Relaxed structures: NaBTiO4

Films of NaBTiO4 with (100) faces were cut to different thicknesses. Each has the bulk's composition, and bare surfaces. Indices refer to the conventional cell of the ordered crystal (I-4). The in-plane lattice was held at the bulk's, and all atoms relaxed.

NaBTiO4 (I-4), relaxed in r2SCAN+D3(BJ)-ATM:
{"group": "I-4", "cell": {"a": 4.904, "c": 7.255}, "sites": [["B", "2c", 0, 0.5, 0.25], ["Na", "2a", 0, 0, 0], ["O", "8g", 0.1226, 0.7155, 0.3642], ["Ti", "2b", 0, 0, 0.5]]}

The (100) surface of NaBTiO4 (I-4), 4.9 Å film, relaxed in r2SCAN:
14
Lattice="4.9205 0 0 0 7.2826 0 0 0 17.5999" pbc="T T F"
Na 2.526 3.735 7.128
O 0.142 4.189 7.656
O 2.642 1.597 7.837
O 3.224 5.739 7.884
O 0.482 6.656 7.904
Ti 2.161 7.17 8.242
B 4.601 5.506 8.255
B 2.779 1.865 9.345
Ti 0.299 3.529 9.358
O 4.157 2.098 9.716
O 1.979 3.014 9.696
O 4.739 5.238 9.763
O 2.319 0.548 9.944
Na 4.854 0.094 10.472

The (100) surface of NaBTiO4 (I-4), 4.9 Å film, relaxed in PBEsol:
14
Lattice="4.9307 0 0 0 7.3147 0 0 0 17.5999" pbc="T T F"
Na 2.524 3.763 7.154
O 0.137 4.205 7.659
O 2.645 1.602 7.829
O 3.247 5.778 7.887
O 0.509 6.668 7.911
Ti 2.179 7.204 8.24
B 4.623 5.526 8.266
B 2.773 1.868 9.334
Ti 0.286 3.547 9.36
O 4.149 2.121 9.713
O 1.956 3.01 9.689
O 4.751 5.259 9.771
O 2.328 0.547 9.941
Na 4.872 0.105 10.446

The (100) surface of NaBTiO4 (I-4), 4.9 Å film, relaxed in r2SCAN+D3(BJ)-ATM:
14
Lattice="4.9037 0 0 0 7.2556 0 0 0 17.5999" pbc="T T F"
Na 2.517 3.717 7.114
O 0.144 4.171 7.651
O 2.633 1.595 7.843
O 3.201 5.71 7.88
O 0.467 6.641 7.894
B 4.58 5.487 8.249
Ti 2.146 7.144 8.244
B 2.776 1.859 9.351
Ti 0.306 3.516 9.355
O 4.154 2.082 9.72
O 1.985 3.013 9.705
O 4.722 5.223 9.757
O 2.307 0.543 9.949
Na 4.838 0.089 10.486

The (100) surface of NaBTiO4 (I-4), 4.9 Å film, relaxed in HSE06:
14
Lattice="4.9263 0 0 0 7.2985 0 0 0 17.5999" pbc="T T F"
Na 2.528 3.756 7.136
O 0.138 4.19 7.669
O 2.639 1.601 7.844
O 3.263 5.778 7.87
O 0.53 6.641 7.897
Ti 2.187 7.187 8.235
B 4.629 5.515 8.253
B 2.76 1.866 9.347
Ti 0.276 3.537 9.365
O 4.127 2.128 9.73
O 1.933 2.992 9.702
O 4.75 5.251 9.756
O 2.325 0.541 9.931
Na 4.861 0.106 10.464

The (100) surface of NaBTiO4 (I-4), 7.4 Å film, relaxed in r2SCAN:
21
Lattice="4.9205 0 0 0 7.2826 0 0 0 20.0653" pbc="T T F"
O 0.416 4.427 6.639
O 3.591 6.176 6.986
Na 2.533 4.038 7.198
B 4.864 5.301 7.51
Ti 2.42 7.273 7.612
O 0.903 6.47 7.951
O 4.28 4.77 8.785
O 3.069 0.937 8.982
O 1.407 2.622 9.415
B 2.46 1.836 10.033
Ti 0 3.632 10.033
Na 0 6.999 10.033
O 3.514 2.622 10.65
O 1.852 0.937 11.084
O 0.641 4.77 11.28
O 4.018 6.47 12.114
Ti 2.5 7.273 12.453
B 0.056 5.301 12.556
Na 2.388 4.038 12.868
O 1.329 6.176 13.079
O 4.505 4.427 13.426

The (100) surface of NaBTiO4 (I-4), 7.4 Å film, relaxed in PBEsol:
21
Lattice="4.9307 0 0 0 7.3147 0 0 0 20.0653" pbc="T T F"
O 0.425 4.481 6.587
O 3.607 6.201 7.015
Na 2.528 4.068 7.172
B 4.879 5.333 7.488
Ti 2.422 7.311 7.599
O 0.914 6.499 7.94
O 4.33 4.761 8.763
O 3.056 0.936 8.972
O 1.404 2.622 9.43
B 2.465 1.836 10.033
Ti 0 3.637 10.033
Na 0 7.024 10.033
O 3.527 2.622 10.635
O 1.875 0.936 11.093
O 0.601 4.761 11.303
O 4.017 6.499 12.125
Ti 2.509 7.311 12.467
B 0.052 5.333 12.577
Na 2.403 4.068 12.893
O 1.324 6.201 13.051
O 4.506 4.481 13.478

The (100) surface of NaBTiO4 (I-4), 7.4 Å film, relaxed in r2SCAN+D3(BJ)-ATM:
21
Lattice="4.9037 0 0 0 7.2556 0 0 0 20.0653" pbc="T T F"
O 0.401 4.387 6.667
O 3.578 6.153 6.981
Na 2.508 4.005 7.253
B 4.834 5.279 7.518
Ti 2.414 7.253 7.616
O 0.899 6.447 7.955
O 4.241 4.769 8.802
O 3.07 0.938 8.987
O 1.406 2.621 9.403
B 2.452 1.834 10.033
Ti 0 3.627 10.033
Na 0 6.972 10.033
O 3.498 2.621 10.663
O 1.834 0.938 11.078
O 0.663 4.769 11.264
O 4.004 6.447 12.11
Ti 2.49 7.253 12.449
B 0.07 5.279 12.547
Na 2.396 4.005 12.812
O 1.326 6.153 13.085
O 4.502 4.387 13.398

The (100) surface of NaBTiO4 (I-4), 12.3 Å film, relaxed in r2SCAN:
35
Lattice="4.9205 0 0 0 7.2826 0 0 0 24.996" pbc="T T F"
O 0.36 4.35 6.805
O 3.52 6.081 6.99
Na 2.474 3.963 7.396
Ti 2.385 7.259 7.549
B 4.8 5.318 7.57
O 0.827 6.55 7.874
O 3.006 0.954 8.902
O 4.288 4.934 8.932
O 1.444 2.699 9.407
B 2.459 1.834 10.008
Ti 0.026 3.668 10.033
Na 4.858 7.188 10.007
O 3.571 2.595 10.566
O 1.88 0.985 11.067
O 0.618 4.583 11.475
O 3.859 6.289 11.922
Ti 2.46 0.003 12.498
Na 2.46 3.536 12.498
B 0 5.437 12.498
O 1.062 6.289 13.074
O 4.303 4.583 13.52
O 3.041 0.985 13.929
O 1.349 2.595 14.43
B 2.462 1.834 14.988
Ti 4.895 3.668 14.963
Na 0.063 7.188 14.989
O 3.476 2.699 15.589
O 1.914 0.954 16.094
O 0.633 4.934 16.064
O 4.094 6.55 17.122
B 0.121 5.318 17.426
Ti 2.535 7.259 17.446
Na 2.447 3.963 17.6
O 1.401 6.081 18.006
O 4.561 4.35 18.191

The (100) surface of NaBTiO4 (I-4), 12.3 Å film, relaxed in PBEsol:
35
Lattice="4.9307 0 0 0 7.3147 0 0 0 24.996" pbc="T T F"
O 0.376 4.417 6.722
O 3.539 6.127 7.013
Na 2.466 4.014 7.371
B 4.828 5.354 7.534
Ti 2.39 7.31 7.53
O 0.845 6.579 7.861
O 3.001 0.959 8.893
O 4.345 4.916 8.893
O 1.425 2.687 9.41
B 2.457 1.833 10.003
Ti 0.022 3.67 10.033
Na 4.868 7.199 10.001
O 3.562 2.613 10.549
O 1.899 0.974 11.067
O 0.605 4.596 11.47
O 3.863 6.307 11.933
Na 2.465 3.566 12.498
B 0 5.453 12.498
Ti 2.465 7.308 12.498
O 1.068 6.307 13.063
O 4.326 4.596 13.526
O 3.031 0.974 13.929
O 1.368 2.613 14.447
B 2.474 1.833 14.993
Ti 4.909 3.67 14.963
Na 0.063 7.199 14.995
O 3.505 2.687 15.586
O 1.93 0.959 16.103
O 0.585 4.916 16.103
O 4.086 6.579 17.135
B 0.102 5.354 17.462
Ti 2.541 7.31 17.466
Na 2.465 4.014 17.625
O 1.392 6.127 17.983
O 4.554 4.417 18.274

The (100) surface of NaBTiO4 (I-4), 12.3 Å film, relaxed in HSE06:
35
Lattice="4.9263 0 0 0 7.2985 0 0 0 24.996" pbc="T T F"
O 0.373 4.396 6.734
O 3.537 6.111 6.996
Na 2.488 3.987 7.266
B 4.826 5.336 7.536
Ti 2.397 7.264 7.559
O 0.842 6.567 7.851
O 2.991 0.967 8.89
O 4.343 4.917 8.888
O 1.404 2.673 9.429
B 2.449 1.836 10.005
Ti 0.012 3.669 10.027
Na 4.863 7.193 10.009
O 3.547 2.624 10.541
O 1.912 0.967 11.066
O 0.59 4.589 11.463
O 3.858 6.293 11.943
Na 2.463 3.581 12.498
B 0 5.441 12.498
Ti 2.463 7.291 12.498
O 1.069 6.293 13.053
O 4.336 4.589 13.533
O 3.014 0.967 13.93
O 1.38 2.624 14.455
B 2.478 1.836 14.991
Ti 4.914 3.669 14.969
Na 0.063 7.193 14.987
O 3.522 2.673 15.567
O 1.935 0.967 16.106
O 0.583 4.917 16.108
O 4.084 6.567 17.145
Ti 2.529 7.264 17.437
B 0.1 5.336 17.46
Na 2.438 3.987 17.73
O 1.389 6.111 18
O 4.553 4.396 18.262
